Relaxed point defects in HgCd3S4 (P-43m)

Each is one defect in a periodic cell, named by the atoms that it adds and removes. Nearby atoms may have rearranged, and its site needn't be the most stable one. Unless it was free, the lattice is the bulk crystal's, which may come from another functional.

One interstitial H atom (Cd18HHg6S24, charge +1), relaxed in r2SCAN+rVV10:
49
Lattice="-5.8607 -5.8607 5.8607 -5.8607 5.8607 5.8607 -5.8607 0 -11.7214" pbc="T T T"
S -7.347 -1.489 -10.193
S -7.369 1.436 -7.318
Cd -8.693 -2.84 -6.013
Hg -5.831 0.014 -5.842
Cd -8.79 2.898 -5.824
S -7.325 -1.465 -4.389
S -10.252 1.449 -4.391
S -10.053 -4.187 -4.188
H -9.278 -3.399 -3.408
Cd -2.961 0.016 -2.965
Cd -5.859 -2.924 -2.92
Cd -8.79 -0.003 -2.928
Cd -11.691 2.89 -2.929
Cd -5.868 2.921 -2.927
Cd -11.886 -2.848 -2.838
S -7.325 -4.389 -1.462
S -16.059 -1.492 -1.485
S -10.261 -1.467 -1.476
S -4.365 -1.472 -1.478
S -13.171 1.438 -1.484
S -7.351 1.483 -1.481
S -10.267 4.357 -1.452
Cd -8.789 -2.92 -0.01
Hg -11.66 0.03 0.043
Hg -5.894 -0.034 -0.044
Cd -8.778 2.924 0.022
S -13.174 -1.486 1.442
S -4.41 1.454 1.438
S -10.248 -4.357 1.463
S -7.353 -1.468 1.474
S -10.229 1.494 1.509
S -7.333 4.394 1.493
Cd -5.863 -2.922 2.888
Cd -8.775 0.009 2.949
Cd -2.981 0.027 2.921
Cd -5.848 2.906 2.897
Cd -14.56 -0.149 3.022
S -7.351 -4.346 4.375
S -10.246 -1.479 4.365
S -4.418 -1.47 4.362
S -7.332 1.507 4.393
Hg -6.191 5.527 5.532
Hg -11.717 -0.037 5.849
Hg -5.873 0.012 5.844
Cd -8.835 -2.925 5.869
Cd -8.823 2.907 5.876
S -7.365 -1.462 7.305
S -10.27 1.462 7.335
Cd -8.79 0.029 8.764

One interstitial H atom (Cd18HHg6S24, atomic moments summing to 0.6 μB), relaxed in r2SCAN+rVV10:
49
Lattice="-5.8607 -5.8607 5.8607 -5.8607 5.8607 5.8607 -5.8607 0 -11.7214" pbc="T T T"
S -7.379 1.407 -7.34
Cd -8.721 -2.847 -6.03
Hg -5.809 0.013 -5.883
Cd -8.834 2.896 -5.893
Hg -11.639 -5.774 -5.786
S -7.314 -1.456 -4.425
S -10.255 1.451 -4.386
S -9.906 -4.025 -4.029
H -9.127 -3.225 -3.237
Cd -2.944 -0.015 -2.953
Cd -11.771 2.89 -2.967
Cd -5.896 -2.944 -2.936
Cd -11.913 -2.85 -2.852
Cd -8.798 -0.024 -2.948
Cd -5.868 2.9 -2.942
S -10.284 -1.459 -1.467
S -4.398 -1.5 -1.509
S -13.201 1.409 -1.489
S -7.349 1.451 -1.498
S -10.281 4.32 -1.488
Cd -8.796 -2.928 -0.025
Hg -5.844 -0.021 -0.034
Cd -8.794 2.889 -0.011
Hg -11.707 0.014 0.05
S -13.204 -1.526 1.435
S -7.354 -1.462 1.436
S -4.411 1.47 1.445
S -10.243 -4.378 1.45
S -10.249 1.48 1.498
S -7.364 4.359 1.457
Cd -5.924 -2.953 2.895
Cd -8.797 -0.027 2.929
Cd -2.971 -0.032 2.871
Cd -5.881 2.912 2.913
Cd -14.571 -0.154 3.01
S -7.389 -4.382 4.334
S -4.449 -1.478 4.344
S -4.386 4.329 4.341
S -10.282 -1.48 4.364
S -13.179 1.441 4.414
S -7.358 1.462 4.37
Cd -8.822 -2.958 5.812
Hg -5.87 0.015 5.846
Cd -8.807 2.92 5.844
Hg -11.699 -0.033 5.906
S -7.381 -1.468 7.278
S -10.259 1.479 7.335
S -7.378 4.338 7.341
Cd -8.84 -0.029 8.775

One interstitial Ag atom (AgCd18Hg6S24, atomic moments summing to 0.7 μB), loosely relaxed in r2SCAN+rVV10:
49
Lattice="-5.8607 -5.8607 5.8607 -5.8607 5.8607 5.8607 -5.8607 0 -11.7214" pbc="T T T"
S -7.35 1.477 -7.357
Cd -8.905 -2.683 -5.935
Cd -8.822 2.883 -5.86
Hg -5.906 0.081 -5.808
S -10.253 -4.409 -4.417
S -7.342 -1.46 -4.396
S -10.274 1.448 -4.376
Cd -11.686 2.984 -2.98
Cd -11.743 -2.942 -2.947
Cd -2.939 -0.021 -2.927
Cd -8.729 0.065 -2.945
S -10.03 -1.665 -1.65
S -13.356 1.67 -1.637
S -16.083 -1.479 -1.487
S -4.417 -1.48 -1.499
S -7.315 1.491 -1.44
S -10.346 4.333 -1.339
Hg -11.348 -0.162 -0.115
Cd -8.704 -2.976 0.045
Hg -5.857 -0.027 -0.008
Cd -8.753 2.929 0.047
Ag -13.878 0.527 0.529
S -10.224 -4.374 1.488
S -7.333 -1.458 1.497
S -1.488 -1.449 1.454
S -10.177 1.517 1.543
S -4.401 1.486 1.459
S -7.31 4.409 1.489
S -13.347 -1.654 1.666
Cd -5.868 -2.946 2.913
Cd -2.94 0.02 2.895
Cd -11.75 2.91 2.901
Cd -5.85 2.933 2.926
Cd -11.647 -2.943 2.999
Cd -8.746 0.034 2.962
Cd -14.758 -0.068 3.164
S -4.516 -1.347 4.323
S -7.345 -4.384 4.362
S -10.184 -1.465 4.398
S -13.17 1.441 4.386
S -7.335 1.538 4.412
Hg -11.701 -0.037 5.843
Hg -5.888 5.838 5.812
Cd -8.78 -2.958 5.861
Hg -5.96 0.042 5.913
Cd -8.825 2.964 5.86
S -7.363 -1.496 7.35
S -10.279 1.492 7.295
Cd -8.828 0.023 8.743

One interstitial Ag atom (AgCd36Hg12S48, charge +1), relaxed in r2SCAN+rVV10:
97
Lattice="5.8607 11.7214 5.8607 5.8607 5.8607 -11.7214 -5.8607 11.7214 -5.8607" pbc="T T T"
S 1.454 16.091 -13.176
Cd 2.927 14.639 -11.722
Hg -0.013 17.599 -11.719
Cd 2.935 20.506 -11.632
S 4.378 10.27 -10.271
S 1.476 13.188 -10.252
S -1.478 16.104 -10.249
S 4.373 16.084 -10.226
S 1.461 19.039 -10.213
S 4.402 21.985 -10.233
Cd 5.778 8.789 -8.804
Cd 2.921 11.718 -8.795
Cd 0.005 14.653 -8.815
Cd 5.88 14.665 -8.776
Cd 2.94 17.579 -8.776
Cd 0.003 20.512 -8.77
Cd 5.85 20.516 -8.771
Cd 2.924 23.421 -8.764
Cd 5.857 26.355 -8.784
S -1.46 13.186 -7.363
S 4.387 13.201 -7.36
S 4.36 7.326 -7.327
S 1.476 10.244 -7.342
S 7.296 10.29 -7.291
S 1.49 16.08 -7.345
S 7.347 16.121 -7.337
S 4.384 19.051 -7.329
S 1.471 21.952 -7.317
S 7.334 21.97 -7.342
S 4.374 24.912 -7.334
Hg 0.13 17.701 -5.975
Cd 2.91 8.792 -5.859
Hg 0.011 11.741 -5.874
Cd -2.937 14.651 -5.946
Cd 2.955 14.653 -5.861
Cd 8.778 14.659 -5.863
Hg 5.868 17.586 -5.86
Cd 2.942 20.511 -5.852
Cd 8.773 20.524 -5.859
Hg 5.858 23.443 -5.872
Hg 5.746 11.841 -5.734
S 1.472 7.327 -4.388
S -1.45 10.233 -4.411
S 4.379 10.219 -4.373
S -4.439 13.138 -4.443
S 1.514 13.181 -4.399
S 7.362 13.198 -4.365
S 4.407 16.093 -4.393
S 10.223 16.09 -4.362
S -1.427 16.15 -4.427
S 1.498 19.06 -4.361
S 7.334 19.055 -4.392
S 4.395 21.962 -4.394
Cd 2.941 23.443 -2.958
Cd 2.93 5.858 -2.943
Cd 0.003 8.779 -2.938
Cd -2.928 11.624 -2.932
Cd 2.949 11.719 -2.922
Ag -2.929 14.617 -2.928
Cd 0.091 14.645 -2.925
Cd 5.869 14.649 -2.922
Cd 2.96 17.561 -2.938
Cd 8.762 17.581 -2.924
Cd 0.001 20.52 -2.945
Cd 5.861 20.513 -2.936
S 1.455 4.408 -1.485
S -1.486 7.347 -1.49
S 4.365 7.34 -1.475
S 1.499 10.223 -1.491
S 4.396 13.189 -1.478
S 1.493 16.123 -1.461
S 7.33 16.099 -1.469
S -1.458 19.087 -1.461
S 4.39 19.052 -1.489
S 1.502 21.952 -1.5
S -1.416 13.139 -1.418
Hg -0.006 5.896 -0.011
Cd 2.95 8.805 0.016
Hg 5.867 11.724 0.005
Cd 2.955 14.654 -0.011
Cd 8.788 14.651 -0.002
Hg 0.011 17.603 0.007
Hg 5.854 17.582 -0.007
Cd 2.942 20.497 -0.006
Hg 0.141 11.592 0.138
S 1.471 7.363 1.467
S 4.388 10.261 1.484
S 1.493 13.23 1.491
S 7.333 13.193 1.472
S 4.385 16.11 1.47
S 1.484 19.067 1.48
Cd 2.937 5.944 2.935
Cd 2.933 11.737 2.93
Cd 5.867 14.662 2.909
Cd 2.93 17.577 2.926
S 4.372 13.229 4.368
Hg 5.72 11.581 5.719

One interstitial Cl atom (Cd18ClHg6S24, charge +1), loosely relaxed in r2SCAN+rVV10:
49
Lattice="-5.8607 -5.8607 5.8607 -5.8607 5.8607 5.8607 -5.8607 0 -11.7214" pbc="T T T"
S -7.334 -1.47 -10.23
S -7.322 1.48 -7.429
S -10.185 -1.429 -7.297
Cd -8.811 2.85 -5.97
Hg -5.919 0.055 -5.912
Cd -8.79 -2.931 -5.81
S -10.412 -4.425 -4.552
S -13.19 -1.442 -4.379
S -7.308 -1.444 -4.386
S -10.252 1.496 -4.397
Cd -11.687 -2.912 -2.958
Cd -5.595 -2.647 -2.988
Cd -8.807 0.006 -2.958
Cd -2.89 0.145 -3.003
Cd -5.9 2.906 -2.952
Cd -11.821 2.827 -2.935
Cl -8.325 -4.204 -2.464
S -10.244 -1.443 -1.466
S -13.296 1.452 -1.468
S -7.356 1.474 -1.497
S -4.235 -1.282 -1.421
S -10.364 4.292 -1.449
S -6.869 -3.9 -1.001
Hg -11.756 0.046 -0.056
Hg -5.851 0.077 -0.008
Cd -8.82 2.882 -0.032
Cd -8.845 -2.629 0.264
S -10.264 -4.341 1.404
S -13.188 -1.553 1.36
S -10.302 1.487 1.481
S -4.379 1.54 1.474
S -7.42 4.364 1.475
S -7.266 -1.274 1.619
Cd -15.191 -0.581 2.408
Cd -2.952 0.016 2.884
Cd -5.902 2.925 2.921
Cd -5.792 -2.835 2.955
Cd -8.83 0.129 3.011
S -7.342 -4.262 4.325
S -10.251 -1.493 4.328
S -7.337 1.532 4.444
S -4.412 4.376 4.356
Hg -6.06 5.78 5.665
Cd -8.78 -2.887 5.873
Hg -5.861 0 5.852
Cd -8.802 2.963 5.888
Hg -11.608 -0.233 5.992
S -10.288 1.509 7.323
Cd -8.841 -0.008 8.757

One interstitial Cl atom (Cd18ClHg6S24, atomic moments summing to 0.7 μB), relaxed in r2SCAN+rVV10:
49
Lattice="-5.8607 -5.8607 5.8607 -5.8607 5.8607 5.8607 -5.8607 0 -11.7214" pbc="T T T"
S -7.318 1.514 -7.423
S -10.205 -1.421 -7.319
Hg -5.907 0.035 -5.938
Cd -8.806 2.856 -5.913
Cd -8.838 -2.93 -5.788
S -10.56 -4.444 -4.712
S -13.172 -1.469 -4.363
S -7.317 -1.416 -4.416
S -10.275 1.477 -4.396
Cd -2.915 0.138 -3.075
Cd -11.617 -2.938 -2.973
Cd -8.808 0.007 -2.954
Cd -11.81 2.871 -2.954
Cd -5.889 2.909 -2.954
Cd -5.788 -2.78 -2.906
Cd -14.604 -0.044 -2.858
Cl -8.377 -4.029 -2.503
S -10.258 -1.418 -1.451
S -4.257 -1.285 -1.508
S -7.351 1.475 -1.492
S -10.321 4.33 -1.498
S -13.241 1.498 -1.416
S -6.472 -3.8 -0.606
Hg -11.735 0.035 -0.005
Hg -5.85 -0.002 -0.02
Cd -8.837 2.889 -0.039
Cd -8.75 -2.762 0.105
S -10.277 -4.316 1.357
S -13.209 -1.524 1.407
S -1.513 -1.483 1.46
S -10.313 1.521 1.505
S -4.381 1.506 1.454
S -7.402 4.32 1.486
S -7.333 -1.264 1.608
Cd -15.133 -0.345 2.443
Cd -5.789 -2.834 2.88
Cd -2.931 0.026 2.896
Cd -5.888 2.877 2.924
Cd -8.853 0.136 3.022
S -7.379 -4.251 4.247
S -10.233 -1.518 4.348
S -4.407 4.332 4.361
S -7.37 1.55 4.465
Hg -6.147 5.732 5.565
Hg -5.893 -0.01 5.833
Cd -8.759 -2.913 5.882
Hg -11.677 -0.243 5.932
Cd -8.913 2.958 5.892
S -10.179 1.439 7.451

One interstitial Cl atom (Cd36ClHg12S48, charge -1), relaxed in r2SCAN+rVV10:
97
Lattice="5.8607 11.7214 5.8607 5.8607 5.8607 -11.7214 -5.8607 11.7214 -5.8607" pbc="T T T"
S 1.27 19.053 -16.113
Cd 2.915 17.563 -14.65
S 1.47 16.088 -13.198
S 4.38 24.945 -13.168
S 4.378 19.061 -13.001
Cd 2.95 8.792 -11.741
Hg 0.014 11.723 -11.723
Cd 2.964 14.656 -11.747
Hg 0.016 17.6 -11.747
Hg 5.883 17.567 -11.692
Cd 2.904 20.54 -11.662
Hg 5.839 23.425 -11.732
S 4.359 10.265 -10.254
S 1.504 13.206 -10.288
S 7.317 13.215 -10.255
S -1.459 16.125 -10.284
S 4.386 16.086 -10.232
S 1.455 19.048 -10.222
S 4.375 21.998 -10.208
S 7.308 24.884 -10.249
Cd 2.939 5.855 -8.79
Cd 5.804 8.816 -8.77
Cd 2.931 11.752 -8.809
Cd 8.768 11.774 -8.768
Cd 0.032 14.675 -8.844
Cd 5.865 14.656 -8.794
Cd 2.936 17.577 -8.806
Cd 0.007 20.517 -8.787
Cd 5.875 20.519 -8.813
Cd 2.923 23.47 -8.768
Cd 5.861 26.364 -8.799
S -1.459 13.186 -7.535
S 1.524 10.191 -7.389
S 4.41 13.19 -7.359
S 4.404 19.052 -7.369
S 4.356 7.335 -7.318
S 7.334 10.246 -7.335
S 1.488 16.114 -7.344
S 7.344 16.102 -7.342
S 1.479 21.968 -7.333
S 7.341 21.964 -7.344
S 4.388 24.926 -7.319
Hg 0.004 5.873 -5.869
Hg 0.083 11.638 -5.945
Hg 5.85 11.715 -5.868
Cd -2.939 14.658 -5.884
Cd 2.98 14.672 -5.885
Hg 0.024 17.622 -5.884
Hg 5.884 17.603 -5.88
Hg 11.678 17.553 -5.888
Cd 2.955 20.504 -5.894
Cd 2.928 2.935 -5.85
Cd 2.931 8.777 -5.827
Cd 8.763 14.643 -5.842
S 1.498 7.296 -4.378
S -1.466 10.048 -4.401
S 4.408 10.227 -4.389
Cl -1.463 13.181 -4.402
S 1.668 13.19 -4.394
S 7.311 13.186 -4.375
S 4.429 16.13 -4.405
S 10.219 16.075 -4.378
S -1.473 16.306 -4.388
S 1.515 19.083 -4.396
S 7.367 19.055 -4.4
S 4.405 21.939 -4.423
Cd 2.929 17.562 -2.963
Cd 5.857 20.485 -2.958
Cd 2.92 23.41 -2.981
Cd 2.962 5.84 -2.931
Cd -2.928 5.866 -2.936
Cd 0.026 8.742 -2.912
Cd 2.976 11.7 -2.907
Cd 0.016 14.662 -2.921
Cd 5.85 14.657 -2.924
Cd 0.007 20.489 -2.933
S 1.472 4.386 -1.494
S -1.463 7.298 -1.463
S 4.384 7.355 -1.501
S 1.484 10.236 -1.469
S 1.488 16.116 -1.47
S 7.338 16.103 -1.477
S 4.39 19.023 -1.516
S 1.472 21.951 -1.488
S 4.405 13.199 -1.45
Hg 0.016 5.841 0.01
Cd 2.932 8.774 -0.007
Hg 5.856 11.708 0.008
Cd 2.937 14.656 0.002
Cd 2.912 20.452 -0.028
S 4.391 10.216 1.471
S 1.508 13.199 1.489
S 7.319 13.192 1.456
S 4.392 16.118 1.469
Cd 2.94 11.699 2.914
Cd 5.86 14.65 2.919
S 4.369 13.193 4.346

One interstitial Al atom (AlCd18Hg6S24, charge +3), relaxed in r2SCAN+rVV10:
49
Lattice="-5.8607 -5.8607 5.8607 -5.8607 5.8607 5.8607 -5.8607 0 -11.7214" pbc="T T T"
S -7.327 -1.468 -10.215
S -7.416 1.412 -7.341
Cd -8.767 -2.945 -6.112
Hg -5.625 0.232 -6.14
Cd -8.838 2.911 -5.895
S -10.268 1.466 -4.446
S -10.088 -4.275 -4.256
S -4.422 1.408 -4.333
S -7.454 -1.649 -4.249
Cd -11.968 -2.944 -2.975
Cd -11.695 2.912 -2.998
Al -8.78 -2.958 -2.943
Cd -2.898 0.004 -2.899
Cd -8.782 0.204 -2.939
Cd -5.858 2.907 -2.9
S -7.474 -4.278 -1.631
S -10.111 -1.654 -1.629
S -13.129 1.417 -1.558
S -4.31 -1.465 -1.434
S -7.285 1.469 -1.445
S -10.263 4.287 -1.444
Hg -5.822 -0.039 -0.002
Cd -8.715 2.917 0.001
Cd -8.778 -2.948 0.233
Hg -11.899 0.218 0.219
S -13.134 -1.578 1.393
S -10.138 1.42 1.447
S -4.399 1.495 1.431
S -7.287 -1.456 1.495
S -7.348 4.393 1.493
Cd -5.848 -2.941 2.916
Cd -14.626 -0.278 2.902
Cd -2.999 -0.002 2.851
Cd -11.461 2.913 2.941
Cd -5.844 2.902 2.915
Cd -8.694 0.004 2.971
S -10.229 -1.466 4.315
S -4.396 -1.465 4.334
S -7.315 -4.353 4.381
S -7.291 1.493 4.397
Hg -6.1 5.588 5.593
Cd -8.817 -2.946 5.823
Hg -5.858 -0.041 5.818
Cd -8.738 2.904 5.866
Hg -11.452 -0.277 6.096
S -7.383 -1.453 7.259
S -10.244 1.505 7.312
Cd -8.792 0.011 8.733
S -10.203 -1.467 10.198

One interstitial Al atom (AlCd18Hg6S24, charge +1), relaxed in r2SCAN+rVV10:
49
Lattice="-5.8607 -5.8607 5.8607 -5.8607 5.8607 5.8607 -5.8607 0 -11.7214" pbc="T T T"
S -7.329 1.407 -7.405
Cd -8.806 -2.881 -6.288
Hg -5.72 0.149 -6.025
Cd -8.763 2.803 -5.887
Hg -11.75 -0.024 -5.769
S -10.174 1.367 -4.398
S -4.306 1.386 -4.406
S -13.085 4.437 -4.396
S -10.161 -4.295 -4.232
S -7.479 -1.58 -4.217
Al -8.074 -3.678 -3.633
Cd -11.672 2.836 -3.055
Cd -5.833 2.762 -2.97
Cd -2.802 0.011 -2.943
Cd -11.674 -2.789 -2.774
Cd -8.986 -0.108 -2.706
S -13.233 1.443 -1.745
S -7.484 -4.288 -1.548
S -15.979 -1.522 -1.531
S -7.314 1.379 -1.507
S -4.243 -1.34 -1.37
S -10.362 4.159 -1.313
S -10.58 -1.239 -1.17
Cd -8.987 -2.786 -0.069
Cd -8.623 2.851 0.026
Hg -5.937 -0.015 0.065
Hg -12.495 0.762 0.767
S -7.335 -1.584 1.427
S -4.376 1.483 1.411
S -7.241 4.422 1.435
S -13.207 -1.725 1.5
S -9.985 1.436 1.524
Cd -5.797 -2.964 2.824
Cd -2.928 0.007 2.824
Cd -5.806 2.912 2.906
Cd -14.72 -0.481 3.026
Cd -8.611 -0.05 2.951
Cd -11.264 2.986 2.973
S -10.183 -1.565 4.243
S -4.473 -1.373 4.262
S -7.216 -4.362 4.36
S -7.238 1.482 4.401
Hg -5.888 5.671 5.623
Cd -8.769 -2.986 5.792
Cd -8.659 2.955 5.846
Hg -11.468 -0.211 5.853
S -10.223 1.489 7.184
S -7.321 -1.593 7.289
Cd -8.79 -0.047 8.61

One interstitial Al atom (AlCd18Hg6S24, charge +2, atomic moments summing to 0.6 μB), relaxed in r2SCAN+rVV10:
49
Lattice="-5.8607 -5.8607 5.8607 -5.8607 5.8607 5.8607 -5.8607 0 -11.7214" pbc="T T T"
S -7.316 -1.453 -10.209
S -7.431 1.434 -7.349
Cd -8.761 -2.95 -6.118
Hg -5.692 0.174 -6.066
Cd -8.836 2.924 -5.89
S -10.27 1.459 -4.456
S -10.089 -4.282 -4.264
S -4.414 1.42 -4.304
S -7.454 -1.668 -4.24
Cd -11.965 -2.949 -2.98
Cd -11.686 2.907 -2.993
Al -8.772 -2.981 -2.949
Cd -2.89 0.022 -2.885
Cd -8.778 0.203 -2.942
Cd -5.876 2.909 -2.902
S -10.092 -1.681 -1.652
S -7.465 -4.286 -1.628
S -13.146 1.43 -1.586
S -4.292 -1.464 -1.427
S -7.285 1.462 -1.432
S -10.271 4.279 -1.434
Hg -5.839 -0.055 -0.009
Cd -8.719 2.925 0.005
Hg -11.831 0.146 0.137
Cd -8.787 -2.961 0.231
S -13.145 -1.582 1.402
S -4.41 1.503 1.427
S -7.301 -1.46 1.503
S -10.124 1.438 1.46
S -7.343 4.41 1.499
Cd -5.847 -2.934 2.912
Cd -14.638 -0.297 2.911
Cd -2.995 0.019 2.851
Cd -11.45 2.91 2.947
Cd -5.848 2.91 2.914
Cd -8.696 0.023 2.971
S -10.233 -1.458 4.308
S -4.391 -1.461 4.322
S -7.299 -4.339 4.398
S -7.281 1.499 4.405
Hg -6.072 5.611 5.617
Cd -8.833 -2.94 5.817
Hg -5.845 -0.057 5.832
Cd -8.717 2.914 5.877
Hg -11.473 -0.257 6.064
S -7.4 -1.458 7.26
S -10.259 1.517 7.29
Cd -8.802 0.029 8.72
S -10.207 -1.457 10.188

One interstitial Mg atom (Cd18Hg6MgS24), relaxed in r2SCAN+rVV10:
49
Lattice="-5.8607 -5.8607 5.8607 -5.8607 5.8607 5.8607 -5.8607 0 -11.7214" pbc="T T T"
Cd -8.827 0.055 -8.714
S -7.389 1.599 -7.296
Hg -5.776 0.173 -5.944
Cd -8.838 3.019 -5.754
Cd -9.017 -2.721 -5.727
S -10.35 -4.538 -4.539
S -7.181 -1.387 -4.549
S -13.223 -1.399 -4.279
S -10.293 1.525 -4.289
Cd -8.668 0.026 -3.057
Cd -11.748 -3.021 -3.031
Cd -3.014 0.069 -2.909
Cd -14.68 0.057 -2.785
Cd -11.809 2.94 -2.816
Cd -5.996 -2.741 -2.736
S -9.392 -2.336 -2.319
S -10.278 4.406 -1.453
S -4.442 -1.338 -1.361
S -7.433 1.53 -1.44
S -13.408 1.672 -1.323
Hg -10.833 -0.724 -0.918
Cd -8.666 -3.012 0.033
Hg -5.947 0.119 0.084
Cd -8.913 2.94 0.073
Mg -12.321 0.646 0.586
S -10.287 -4.245 1.516
S -7.419 -1.402 1.519
S -4.417 1.528 1.541
S -7.436 4.39 1.544
S -1.563 -1.476 1.562
S -13.299 -1.345 1.589
S -10.389 1.647 1.669
Cd -5.927 -2.867 2.982
Cd -11.806 -2.829 2.994
Cd -8.927 0.047 2.965
Cd -14.764 0.134 3.047
Cd -5.963 2.916 2.966
S -7.385 -4.36 4.412
S -4.534 -1.326 4.433
S -7.473 1.529 4.436
S -4.427 4.33 4.377
S -10.221 -1.522 4.453
S -13.034 1.319 4.49
Hg -5.998 5.713 5.791
Hg -5.981 0.142 5.939
Cd -8.911 2.973 5.935
Cd -8.756 -2.919 5.96
Hg -11.637 -0.125 6.019
S -10.292 1.499 7.45

One interstitial Mg atom (Cd18Hg6MgS24, charge +1, atomic moments summing to 0.7 μB), relaxed in r2SCAN+rVV10:
49
Lattice="-5.8607 -5.8607 5.8607 -5.8607 5.8607 5.8607 -5.8607 0 -11.7214" pbc="T T T"
S -7.352 -1.462 -10.167
Cd -8.805 0.06 -8.769
S -7.365 1.54 -7.292
Cd -9.037 -2.718 -5.917
Hg -5.869 0.092 -5.848
Cd -8.82 3.016 -5.813
S -10.177 -4.493 -4.477
S -7.239 -1.586 -4.478
S -13.211 -1.431 -4.313
S -10.249 1.51 -4.337
Cd -11.769 -3.077 -3.069
Cd -8.637 0.027 -3.085
Cd -2.947 0.067 -2.907
Cd -11.781 2.894 -2.866
Cd -14.7 0.017 -2.847
Cd -5.788 -2.734 -2.698
S -9.73 -2.003 -1.992
S -7.388 1.517 -1.482
S -10.346 4.326 -1.371
S -4.346 -1.315 -1.315
S -13.33 1.559 -1.348
Hg -11.111 -0.44 -0.665
Cd -8.653 -3.079 0.044
Hg -5.941 0.114 0.089
Cd -8.849 2.897 0.065
Mg -12.712 1.015 0.98
S -10.285 -4.32 1.51
S -7.409 -1.434 1.482
S -13.229 -1.341 1.506
S -4.407 1.536 1.52
S -7.409 4.401 1.501
S -10.379 1.542 1.584
Cd -5.922 -2.895 2.934
Cd -5.939 2.935 2.947
Cd -11.766 -2.838 2.958
Cd -8.881 0.011 2.964
Cd -14.807 -0.085 3.096
S -4.55 -1.306 4.347
S -13.094 1.366 4.323
S -7.343 -4.352 4.427
S -10.245 -1.495 4.433
S -7.437 1.518 4.4
S -4.432 4.358 4.384
Hg -5.926 5.795 5.834
Cd -8.779 -2.908 5.917
Hg -11.686 -0.06 5.943
Hg -5.973 0.124 5.932
Cd -8.82 2.954 5.946
S -10.281 1.491 7.396

One interstitial Mg atom (Cd36Hg12MgS48, charge +2), relaxed in r2SCAN+rVV10:
97
Lattice="5.8607 11.7214 5.8607 5.8607 5.8607 -11.7214 -5.8607 11.7214 -5.8607" pbc="T T T"
S 1.443 16.063 -13.165
Cd 2.927 14.609 -11.726
Cd -2.925 14.652 -11.721
Hg -0.005 17.588 -11.729
Cd 2.938 20.484 -11.528
S 4.367 10.276 -10.281
S 1.474 13.178 -10.252
S -1.469 16.104 -10.255
S 4.353 16.102 -10.254
S 1.45 19.005 -10.192
S 4.417 21.985 -10.216
Cd 0.005 8.79 -8.792
Cd 5.686 8.782 -8.804
Cd 2.904 11.708 -8.796
Cd 0.002 14.645 -8.834
Cd 5.872 14.692 -8.786
Cd 5.857 26.324 -8.782
Cd 2.924 17.546 -8.743
Cd -0.005 20.484 -8.741
Cd 5.846 20.503 -8.749
Cd 2.927 23.407 -8.743
S 7.396 10.184 -7.38
S -1.447 13.167 -7.376
S 4.415 13.171 -7.381
S 4.352 7.307 -7.317
S 1.475 10.241 -7.338
S 1.464 16.045 -7.311
S 7.353 16.126 -7.339
S 4.374 19.034 -7.323
S 1.469 21.934 -7.309
S 7.332 21.965 -7.339
S 4.374 24.904 -7.327
Cd -2.934 14.642 -6.042
Hg 0.128 17.691 -5.966
Cd 2.896 8.784 -5.865
Hg 0.005 11.727 -5.874
Cd 2.986 14.624 -5.871
Cd 8.762 20.521 -5.856
Hg 5.852 23.433 -5.868
Cd 8.794 14.685 -5.849
Hg 5.875 17.59 -5.85
Cd 2.931 20.487 -5.837
Hg 5.761 11.83 -5.741
S 1.477 7.318 -4.393
S -1.436 10.204 -4.426
S 4.418 10.185 -4.402
S 1.537 13.144 -4.415
S 7.387 13.17 -4.389
S 4.418 16.075 -4.398
S 7.341 19.056 -4.381
S 4.394 21.945 -4.395
S -4.331 13.227 -4.338
S -1.511 16.044 -4.331
S 10.257 16.111 -4.344
S 1.477 19.031 -4.338
Cd 2.934 5.848 -2.963
Cd 2.948 23.433 -2.973
Cd 0.002 8.748 -2.941
Cd -2.926 11.512 -2.933
Cd 2.986 11.685 -2.941
Mg -2.92 14.632 -2.927
Cd 0.2 14.623 -2.927
Cd 5.888 14.626 -2.935
Cd 2.984 17.547 -2.938
Cd 8.751 17.572 -2.919
Cd 0.016 20.548 -2.932
S 1.45 4.414 -1.501
S -1.485 7.327 -1.492
S 1.474 10.241 -1.513
S -1.514 13.219 -1.52
S 4.404 13.173 -1.491
S 7.331 16.083 -1.472
S 4.4 19.044 -1.491
S 1.522 21.972 -1.469
S 4.347 7.31 -1.45
S 1.512 16.124 -1.448
S -1.436 19.1 -1.441
Hg -0.004 5.887 -0.014
Cd 2.942 8.832 0.006
Hg 5.881 11.731 0.009
Cd 2.978 14.642 -0.017
Hg 0.018 17.589 0.012
Hg 5.861 17.573 -0.014
Cd 2.945 20.465 -0.008
Hg 0.156 11.578 0.149
S 1.457 7.375 1.45
S 4.389 10.267 1.487
S 1.477 13.235 1.472
S 7.347 13.196 1.476
S 4.389 16.105 1.466
S 1.487 19.052 1.482
Cd 2.944 6.041 2.935
Cd 2.939 11.758 2.933
Cd 5.871 14.66 2.896
Cd 2.929 17.559 2.924
S 4.397 13.238 4.391
Hg 5.713 11.569 5.709
